Relaxed structures from a DFT study of As on Ga's site next to Be on Ga's site in GaAs (F-43m)

They can include metastable forms, forms that only their symmetry keeps from distorting, and reference structures, such as a clean host or a free molecule. Many lattices were held, and may come from another functional. Learned potentials proposed many of the starting structures, and made any amorphous part.

A supercell with the defect (33 As, 1 Be and 30 Ga atoms, charge -1), relaxed in r2SCAN:
64
Lattice="0 0 -11.3358 11.3362 0 0 0 -11.3362 0" pbc="T T T"
Ga 0.026 -5.692 -11.326
As 5.717 -0.064 -11.289
As 1.389 -9.919 -9.923
As 7.146 -9.742 -9.858
As 4.238 -7.073 -9.924
As 9.93 -7.059 -9.907
As 1.392 -4.249 -9.918
As 7.061 -4.221 -9.943
As 4.071 -1.48 -9.886
As 9.892 -1.394 -9.949
Ga 2.774 -11.325 -8.474
Ga 8.504 -11.288 -8.5
Ga 11.328 -8.496 -8.486
Ga 5.654 -8.442 -8.465
Ga 2.819 -5.658 -8.49
Ga 8.484 -5.639 -8.52
Ga 5.618 -2.824 -8.513
Ga 11.307 -2.813 -8.52
As 4.24 -9.914 -7.091
As 1.429 -7.104 -7.06
As 7.097 -7.059 -7.074
As 4.252 -4.263 -7.058
As 9.909 -4.242 -7.095
As 1.391 -1.428 -7.073
As 7.055 -1.394 -7.112
As 9.959 -9.937 -7.046
Ga 8.518 -8.497 -5.676
Ga 11.332 -5.667 -5.672
Ga 8.484 -2.813 -5.697
Ga 5.621 -0.02 -5.651
Ga 0.068 -11.331 -5.6
Ga 2.811 -8.554 -5.613
Ga 5.678 -5.692 -5.642
Ga 2.843 -2.812 -5.647
As 7.081 -9.919 -4.279
As 1.417 -4.257 -4.25
As 7.086 -4.249 -4.275
As 9.931 -1.428 -4.277
As 4.259 -7.123 -4.229
As 9.944 -7.104 -4.239
As 4.15 -1.337 -4.198
As 1.544 -10.034 -4.124
Ga 8.531 -11.325 -2.894
Ga 0.055 -8.554 -2.856
Ga 5.607 -2.839 -2.933
Ga 5.668 -8.562 -2.796
Ga 2.831 -5.69 -2.837
Ga 8.514 -5.659 -2.849
Ga 0.021 -2.812 -2.825
Be 2.861 -0.063 -2.807
As 7.119 -1.481 -1.598
As 4.189 -10.043 -1.48
As 1.47 -1.337 -1.518
As 9.913 -9.915 -1.427
As 1.439 -7.124 -1.409
As 7.08 -7.073 -1.43
As 9.946 -4.263 -1.416
As 4.232 -4.237 -1.436
Ga 2.735 -2.839 -0.061
Ga 8.491 -2.825 -0.05
Ga 2.873 -8.562 0
Ga 8.539 -8.442 -0.014
Ga 5.649 -5.653 -0.019
Ga 0.017 -0.02 -0.047

A supercell with the defect (33 As, 1 Be and 30 Ga atoms, charge -1), relaxed in HSE06:
64
Lattice="0 0 -11.3358 11.3362 0 0 0 -11.3362 0" pbc="T T T"
Ga 0.025 -5.691 -11.329
As 5.714 -0.066 -11.291
As 9.894 -1.394 -9.95
As 1.39 -9.919 -9.924
As 7.141 -9.747 -9.863
As 4.24 -7.074 -9.924
As 9.931 -7.059 -9.907
As 1.393 -4.248 -9.92
As 7.062 -4.222 -9.942
As 4.076 -1.478 -9.889
Ga 2.776 -11.326 -8.474
Ga 8.501 -11.291 -8.503
Ga 11.329 -8.498 -8.488
Ga 5.655 -8.444 -8.465
Ga 2.82 -5.659 -8.492
Ga 8.485 -5.641 -8.519
Ga 5.62 -2.825 -8.512
Ga 11.308 -2.814 -8.521
As 4.24 -9.913 -7.091
As 1.428 -7.103 -7.061
As 7.096 -7.059 -7.073
As 4.25 -4.261 -7.059
As 9.91 -4.242 -7.094
As 1.391 -1.428 -7.074
As 7.054 -1.394 -7.111
As 9.956 -9.937 -7.048
Ga 8.516 -8.498 -5.675
Ga 11.333 -5.667 -5.671
Ga 8.483 -2.813 -5.696
Ga 0.067 -11.329 -5.601
Ga 2.811 -8.554 -5.613
Ga 5.675 -5.691 -5.642
Ga 2.843 -2.81 -5.646
Ga 5.619 -0.019 -5.649
As 7.08 -9.919 -4.277
As 1.418 -4.255 -4.25
As 7.084 -4.248 -4.275
As 9.931 -1.427 -4.277
As 4.259 -7.124 -4.227
As 9.943 -7.104 -4.24
As 4.146 -1.331 -4.194
As 1.547 -10.036 -4.121
Ga 8.53 -11.326 -2.892
Ga 0.055 -8.554 -2.857
Ga 5.606 -2.835 -2.932
Ga 5.667 -8.563 -2.792
Ga 2.832 -5.689 -2.836
Ga 8.512 -5.659 -2.848
Ga 0.022 -2.81 -2.825
Be 2.861 -0.06 -2.807
As 7.116 -1.478 -1.593
As 4.19 -10.052 -1.478
As 1.474 -1.332 -1.522
As 9.913 -9.914 -1.428
As 1.441 -7.125 -1.409
As 7.08 -7.074 -1.428
As 9.945 -4.261 -1.418
As 4.233 -4.236 -1.435
Ga 2.736 -2.835 -0.062
Ga 2.875 -8.563 -0.001
Ga 8.539 -8.444 -0.013
Ga 5.65 -5.654 -0.018
Ga 8.492 -2.826 -0.048
Ga 0.019 -0.019 -0.049

A supercell with the defect (33 As, 1 Be and 30 Ga atoms, charge -1), relaxed in PBEsol:
64
Lattice="0 0 -11.3358 11.3362 0 0 0 -11.3362 0" pbc="T T T"
Ga 0.03 -5.695 -11.322
As 5.72 -0.064 -11.284
As 9.892 -1.394 -9.952
As 1.389 -9.918 -9.923
As 7.137 -9.747 -9.867
As 4.236 -7.072 -9.927
As 9.926 -7.06 -9.907
As 1.395 -4.243 -9.919
As 7.061 -4.221 -9.944
As 4.075 -1.471 -9.894
Ga 2.777 -11.322 -8.47
Ga 8.503 -11.293 -8.501
Ga 11.326 -8.499 -8.486
Ga 5.648 -8.444 -8.464
Ga 2.82 -5.658 -8.49
Ga 8.484 -5.638 -8.52
Ga 5.618 -2.825 -8.513
Ga 11.306 -2.813 -8.521
As 4.239 -9.913 -7.086
As 1.428 -7.106 -7.06
As 7.097 -7.06 -7.078
As 4.253 -4.263 -7.056
As 9.909 -4.242 -7.095
As 1.391 -1.429 -7.076
As 7.052 -1.394 -7.111
As 9.96 -9.944 -7.044
Ga 8.518 -8.499 -5.679
Ga 11.332 -5.668 -5.672
Ga 8.483 -2.813 -5.698
Ga 2.808 -8.554 -5.609
Ga 5.682 -5.695 -5.638
Ga 2.843 -2.813 -5.648
Ga 0.074 0.001 -5.594
Ga 5.621 -0.02 -5.648
As 7.081 -9.918 -4.279
As 1.417 -4.257 -4.251
As 7.085 -4.243 -4.273
As 9.929 -1.429 -4.277
As 4.258 -7.125 -4.229
As 9.943 -7.106 -4.239
As 4.141 -1.327 -4.196
As 1.557 -10.044 -4.111
Ga 8.534 -11.322 -2.892
Ga 0.058 -8.554 -2.861
Ga 5.6 -2.835 -2.935
Ga 5.666 -8.564 -2.794
Ga 2.831 -5.691 -2.837
Ga 8.514 -5.658 -2.848
Ga 0.02 -2.813 -2.825
Be 2.87 -0.065 -2.798
As 7.11 -1.471 -1.594
As 4.184 -10.049 -1.484
As 1.472 -1.327 -1.528
As 9.918 -9.912 -1.429
As 1.44 -7.125 -1.41
As 7.077 -7.073 -1.431
As 9.948 -4.263 -1.415
As 4.231 -4.236 -1.437
Ga 2.734 -2.835 -0.068
Ga 8.491 -2.825 -0.05
Ga 2.874 -8.564 -0.002
Ga 8.54 -8.444 -0.019
Ga 5.65 -5.653 -0.018
Ga 0.02 -0.02 -0.047

A supercell with the defect (33 As, 1 Be and 30 Ga atoms, charge -1), relaxed in RPBE:
64
Lattice="0 0 -11.3358 11.3362 0 0 0 -11.3362 0" pbc="T T T"
Ga 0.036 -5.698 -11.32
As 5.726 -0.077 -11.278
As 9.889 -1.39 -9.954
As 1.386 -9.916 -9.924
As 7.133 -9.742 -9.871
As 4.234 -7.072 -9.93
As 9.926 -7.059 -9.905
As 1.395 -4.24 -9.917
As 7.058 -4.216 -9.946
As 4.068 -1.473 -9.896
Ga 2.772 -11.319 -8.471
Ga 8.5 -11.284 -8.504
Ga 11.323 -8.498 -8.484
Ga 5.645 -8.44 -8.464
Ga 2.82 -5.655 -8.488
Ga 8.48 -5.634 -8.525
Ga 5.612 -2.823 -8.514
Ga 11.3 -2.809 -8.523
As 4.239 -9.913 -7.087
As 1.43 -7.107 -7.058
As 7.099 -7.059 -7.079
As 4.257 -4.265 -7.051
As 9.908 -4.243 -7.096
As 1.39 -1.431 -7.075
As 7.05 -1.39 -7.115
As 9.965 -9.947 -7.039
Ga 8.52 -8.498 -5.681
Ga 11.331 -5.667 -5.673
Ga 8.481 -2.809 -5.704
Ga 0.083 -11.334 -5.585
Ga 2.807 -8.558 -5.606
Ga 5.684 -5.698 -5.633
Ga 2.844 -2.811 -5.647
Ga 5.618 -0.021 -5.646
As 7.079 -9.915 -4.282
As 1.417 -4.257 -4.251
As 7.087 -4.24 -4.273
As 9.929 -1.43 -4.278
As 4.26 -7.13 -4.225
As 9.946 -7.107 -4.238
As 4.131 -1.318 -4.188
As 1.571 -10.052 -4.097
Ga 8.533 -11.319 -2.896
Ga 0.062 -8.558 -2.861
Ga 5.593 -2.834 -2.939
Ga 5.663 -8.573 -2.788
Ga 2.831 -5.692 -2.838
Ga 8.516 -5.655 -2.848
Ga 0.021 -2.811 -2.824
Be 2.874 -0.064 -2.794
As 7.109 -1.473 -1.6
As 4.189 -10.072 -1.479
As 1.479 -1.318 -1.537
As 9.916 -9.912 -1.429
As 1.444 -7.13 -1.409
As 7.074 -7.071 -1.435
As 9.954 -4.265 -1.411
As 4.231 -4.237 -1.437
Ga 2.729 -2.834 -0.075
Ga 8.49 -2.823 -0.056
Ga 0.021 -0.021 -0.05
Ga 2.881 -8.573 -0.005
Ga 8.54 -8.439 -0.023
Ga 5.65 -5.653 -0.018
